Relaxed structures: SrInBi2

Superlattices of SrInBi2 and SrAlBi2 were built with (110) interfaces. Each has n planes of In and then n of Al, and n was varied. Each stands free: its atoms and lattice relaxed, so the two kinds of layer share one in-plane lattice. The two pure crystals are given unstrained, in the same structure.

SrInBi2 (P4/mmm), relaxed in PBEsol:
{"group": "P4/mmm", "cell": {"a": 4.962, "c": 4.869}, "sites": [["Bi", "2e", 0, 0.5, 0.5], ["In", "1c", 0.5, 0.5, 0], ["Sr", "1a", 0, 0, 0]]}

SrInBi2 (P4/mmm), relaxed in r2SCAN+D4:
{"group": "P4/mmm", "cell": {"a": 5.023, "c": 4.895}, "sites": [["Bi", "2e", 0, 0.5, 0.5], ["In", "1c", 0.5, 0.5, 0], ["Sr", "1a", 0, 0, 0]]}

SrInBi2 (P4/mmm), relaxed in HSE06:
{"group": "P4/mmm", "cell": {"a": 5.027, "c": 4.932}, "sites": [["Bi", "2e", 0, 0.5, 0.5], ["In", "1c", 0.5, 0.5, 0], ["Sr", "1a", 0, 0, 0]]}

SrInBi2 (P4/mmm), relaxed in HISS+SOC:
{"group": "P4/mmm", "cell": {"a": 5.096, "c": 4.853}, "sites": [["Bi", "2e", 0, 0.5, 0.5], ["In", "1c", 0.5, 0.5, 0], ["Sr", "1a", 0, 0, 0]]}

Sr2AlInBi4 (P4/mmm), 1 + 1 superlattice, unstable to distortion according to a learned potential, relaxed in PBEsol:
{"group": "P4/mmm", "cell": {"a": 6.987, "c": 4.796}, "sites": [["Al", "1c", 0.5, 0.5, 0], ["Bi", "4k", 0.2558, 0.2558, 0.5], ["In", "1a", 0, 0, 0], ["Sr", "2f", 0, 0.5, 0]]}

Sr2AlInBi4 (P4/mmm), 1 + 1 superlattice, unstable to distortion according to a learned potential, relaxed in r2SCAN+D4:
{"group": "P4/mmm", "cell": {"a": 7.082, "c": 4.807}, "sites": [["Al", "1c", 0.5, 0.5, 0], ["Bi", "4k", 0.2563, 0.2563, 0.5], ["In", "1a", 0, 0, 0], ["Sr", "2f", 0, 0.5, 0]]}

Sr2AlInBi4 (P4/mmm), 1 + 1 superlattice, unstable to distortion according to a learned potential, relaxed in HSE06:
{"group": "P4/mmm", "cell": {"a": 7.066, "c": 4.867}, "sites": [["Al", "1c", 0.5, 0.5, 0], ["Bi", "4k", 0.2569, 0.2569, 0.5], ["In", "1a", 0, 0, 0], ["Sr", "2f", 0, 0.5, 0]]}

Sr2AlInBi4 (P4/mmm), 1 + 1 superlattice, unstable to distortion according to a learned potential, relaxed in HISS+SOC:
{"group": "P4/mmm", "cell": {"a": 7.148, "c": 4.798}, "sites": [["Al", "1c", 0.5, 0.5, 0], ["Bi", "4k", 0.2573, 0.2573, 0.5], ["In", "1a", 0, 0, 0], ["Sr", "2f", 0, 0.5, 0]]}

Sr2AlInBi4 (Pmma), 2 + 2 superlattice, unstable to distortion according to a learned potential, relaxed in PBEsol:
{"group": "Pmma", "cell": {"a": 6.949, "b": 4.765, "c": 14.11}, "sites": [["Al", "2e", 0.25, 0, 0.6222], ["Bi", "2b", 0, 0.5, 0], ["Bi", "2d", 0, 0.5, 0.5], ["Bi", "4j", 0.0107, 0.5, 0.74], ["In", "2e", 0.25, 0, 0.1282], ["Sr", "2e", 0.25, 0, 0.3784], ["Sr", "2e", 0.25, 0, 0.8722]]}

Sr2AlInBi4 (Pmma), 2 + 2 superlattice, unstable to distortion according to a learned potential, relaxed in r2SCAN+D4:
{"group": "Pmma", "cell": {"a": 7.028, "b": 4.791, "c": 14.314}, "sites": [["Al", "2e", 0.25, 0, 0.6221], ["Bi", "2b", 0, 0.5, 0], ["Bi", "2d", 0, 0.5, 0.5], ["Bi", "4j", 0.0125, 0.5, 0.7377], ["In", "2e", 0.25, 0, 0.1283], ["Sr", "2e", 0.25, 0, 0.3789], ["Sr", "2e", 0.25, 0, 0.8719]]}

Sr2AlInBi4 (Pmma), 2 + 2 superlattice, unstable to distortion according to a learned potential, relaxed in HSE06:
{"group": "Pmma", "cell": {"a": 7.034, "b": 4.837, "c": 14.288}, "sites": [["Al", "2e", 0.25, 0, 0.6215], ["Bi", "2b", 0, 0.5, 0], ["Bi", "2d", 0, 0.5, 0.5], ["Bi", "4j", 0.0128, 0.5, 0.7372], ["In", "2e", 0.25, 0, 0.1288], ["Sr", "2e", 0.25, 0, 0.3789], ["Sr", "2e", 0.25, 0, 0.8718]]}

Sr2AlInBi4 (Pmma), 2 + 2 superlattice, unstable to distortion according to a learned potential, relaxed in HISS+SOC:
{"group": "Pmma", "cell": {"a": 7.205, "b": 4.734, "c": 14.387}, "sites": [["Al", "2e", 0.25, 0, 0.6237], ["Bi", "2b", 0, 0.5, 0], ["Bi", "2d", 0, 0.5, 0.5], ["Bi", "4j", 0.0077, 0.5, 0.741], ["In", "2e", 0.25, 0, 0.1274], ["Sr", "2e", 0.25, 0, 0.3788], ["Sr", "2e", 0.25, 0, 0.8719]]}

SrAlBi2 (P4/mmm), unstable to distortion according to a learned potential, relaxed in r2SCAN+D4:
{"group": "P4/mmm", "cell": {"a": 4.951, "c": 4.763}, "sites": [["Al", "1c", 0.5, 0.5, 0], ["Bi", "2e", 0, 0.5, 0.5], ["Sr", "1a", 0, 0, 0]]}

SrAlBi2 (P4/mmm), unstable to distortion according to a learned potential, relaxed in HISS+SOC:
{"group": "P4/mmm", "cell": {"a": 4.996, "c": 4.769}, "sites": [["Al", "1c", 0.5, 0.5, 0], ["Bi", "2e", 0, 0.5, 0.5], ["Sr", "1a", 0, 0, 0]]}
